Relaxed crystal structures

Ta4AuC3 (P63/mmc), relaxed in r2SCAN:
{"group": "P6_3/mmc", "cell": {"a": 3.135, "c": 24.284}, "sites": [["Ta", "4f", "1/3", "2/3", 0.0548], ["Ta", "4e", 0, 0, 0.1563], ["Au", "2c", "1/3", "2/3", 0.25], ["C", "2a", 0, 0, 0], ["C", "4f", "2/3", "1/3", 0.1078]]}

Ta2Re2C2N (P63/mmc), relaxed in r2SCAN:
{"group": "P6_3/mmc", "cell": {"a": 2.901, "c": 21.648}, "sites": [["Ta", "4f", "2/3", "1/3", 0.1824], ["Re", "4f", "2/3", "1/3", 0.0508], ["C", "4f", "1/3", "2/3", 0.1111], ["N", "2c", "1/3", "2/3", 0.25]]}

TaWCN (Pmm2), relaxed in PBEsol:
{"group": "Pmm2", "cell": {"a": 2.919, "b": 2.844, "c": 5.046}, "sites": [["Ta", "1a", 0, 0, 0], ["W", "1c", 0.5, 0, 0.4996], ["C", "1b", 0, 0.5, 0.337], ["N", "1d", 0.5, 0.5, 0.832]]}

Ta4Mo3PtC2N4 (P-6m2), relaxed in PBEsol:
{"group": "P-6m2", "cell": {"a": 2.91, "c": 21.4}, "sites": [["Pt", "1c", "1/3", "2/3", 0], ["Mo", "2g", 0, 0, 0.1013], ["N", "2h", "1/3", "2/3", 0.1652], ["Ta", "2g", 0, 0, 0.2325], ["N", "2h", "1/3", "2/3", 0.2982], ["Ta", "2g", 0, 0, 0.3679], ["C", "2h", "1/3", "2/3", 0.4355], ["Mo", "1b", 0, 0, 0.5]]}

IrTa3W2CN3 (Pmm2), relaxed in PBEsol:
{"group": "Pmm2", "cell": {"a": 2.893, "b": 15.797, "c": 5.01}, "sites": [["Ir", "1a", 0, 0, 0.3333], ["Ir", "1c", 0.5, 0, 0.8378], ["W", "2g", 0, 0.1373, 0.0028], ["W", "2h", 0.5, 0.137, 0.5016], ["C", "2g", 0, 0.2231, 0.336], ["N", "2h", 0.5, 0.2242, 0.8351], ["Ta", "2g", 0, 0.3172, 0.0025], ["Ta", "2h", 0.5, 0.3169, 0.502], ["N", "2g", 0, 0.409, 0.3343], ["N", "2h", 0.5, 0.4091, 0.8366], ["Ta", "1b", 0, 0.5, 0.0023], ["Ta", "1d", 0.5, 0.5, 0.5021]]}

MoRe2PtC2 (P-6m2), relaxed in r2SCAN:
{"group": "P-6m2", "cell": {"a": 2.851, "c": 10.038}, "sites": [["Pt", "1c", "1/3", "2/3", 0], ["Re", "2g", 0, 0, 0.2217], ["C", "2h", "1/3", "2/3", 0.3537], ["Mo", "1b", 0, 0, 0.5]]}

Ta4Mo3PtC6 (P-6m2), relaxed in r2SCAN:
{"group": "P-6m2", "cell": {"a": 3.09, "c": 19.717}, "sites": [["Pt", "1c", "1/3", "2/3", 0], ["Mo", "2g", 0, 0, 0.112], ["C", "2i", "2/3", "1/3", 0.1668], ["Ta", "2h", "1/3", "2/3", 0.2333], ["C", "2g", 0, 0, 0.3011], ["Ta", "2i", "2/3", "1/3", 0.3674], ["C", "2h", "1/3", "2/3", 0.4339], ["Mo", "1b", 0, 0, 0.5]]}

Ta4W4PtC4N3 (P-6m2), relaxed in PBEsol:
{"group": "P-6m2", "cell": {"a": 2.914, "c": 24.332}, "sites": [["Pt", "1c", "1/3", "2/3", 0], ["W", "2g", 0, 0, 0.0902], ["C", "2h", "1/3", "2/3", 0.1461], ["W", "2g", 0, 0, 0.2053], ["C", "2h", "1/3", "2/3", 0.2616], ["Ta", "2g", 0, 0, 0.3224], ["N", "2h", "1/3", "2/3", 0.3827], ["Ta", "2g", 0, 0, 0.441], ["N", "1d", "1/3", "2/3", 0.5]]}

Ta8W6Mo2PtC8N7 (P-6m2), relaxed in r2SCAN:
{"group": "P-6m2", "cell": {"a": 2.925, "c": 47.292}, "sites": [["Pt", "1c", "1/3", "2/3", 0], ["Mo", "2g", 0, 0, 0.0466], ["C", "2h", "1/3", "2/3", 0.0754], ["W", "2g", 0, 0, 0.1058], ["C", "2h", "1/3", "2/3", 0.1354], ["W", "2g", 0, 0, 0.1657], ["C", "2h", "1/3", "2/3", 0.1952], ["W", "2g", 0, 0, 0.2256], ["C", "2h", "1/3", "2/3", 0.2547], ["Ta", "2g", 0, 0, 0.2859], ["N", "2h", "1/3", "2/3", 0.3172], ["Ta", "2g", 0, 0, 0.3473], ["N", "2h", "1/3", "2/3", 0.378], ["Ta", "2g", 0, 0, 0.4083], ["N", "2h", "1/3", "2/3", 0.439], ["Ta", "2g", 0, 0, 0.4695], ["N", "1d", "1/3", "2/3", 0.5]]}

Ta8W6Mo2PtC8N7 (P-6m2), relaxed in PBEsol:
{"group": "P-6m2", "cell": {"a": 2.912, "c": 47.08}, "sites": [["Pt", "1c", "1/3", "2/3", 0], ["Mo", "2g", 0, 0, 0.0464], ["C", "2h", "1/3", "2/3", 0.0752], ["W", "2g", 0, 0, 0.1055], ["C", "2h", "1/3", "2/3", 0.1353], ["W", "2g", 0, 0, 0.1656], ["C", "2h", "1/3", "2/3", 0.1952], ["W", "2g", 0, 0, 0.2256], ["C", "2h", "1/3", "2/3", 0.2547], ["Ta", "2g", 0, 0, 0.2859], ["N", "2h", "1/3", "2/3", 0.3172], ["Ta", "2g", 0, 0, 0.3473], ["N", "2h", "1/3", "2/3", 0.378], ["Ta", "2g", 0, 0, 0.4084], ["N", "2h", "1/3", "2/3", 0.439], ["Ta", "2g", 0, 0, 0.4695], ["N", "1d", "1/3", "2/3", 0.5]]}

Ta8W8PtC8N7 (P-6m2), relaxed in r2SCAN:
{"group": "P-6m2", "cell": {"a": 2.925, "c": 47.303}, "sites": [["Pt", "1c", "1/3", "2/3", 0], ["W", "2g", 0, 0, 0.0466], ["C", "2h", "1/3", "2/3", 0.0754], ["W", "2g", 0, 0, 0.1059], ["C", "2h", "1/3", "2/3", 0.1355], ["W", "2g", 0, 0, 0.1658], ["C", "2h", "1/3", "2/3", 0.1953], ["W", "2g", 0, 0, 0.2257], ["C", "2h", "1/3", "2/3", 0.2548], ["Ta", "2g", 0, 0, 0.2859], ["N", "2h", "1/3", "2/3", 0.3173], ["Ta", "2g", 0, 0, 0.3473], ["N", "2h", "1/3", "2/3", 0.378], ["Ta", "2g", 0, 0, 0.4084], ["N", "2h", "1/3", "2/3", 0.439], ["Ta", "2g", 0, 0, 0.4695], ["N", "1d", "1/3", "2/3", 0.5]]}
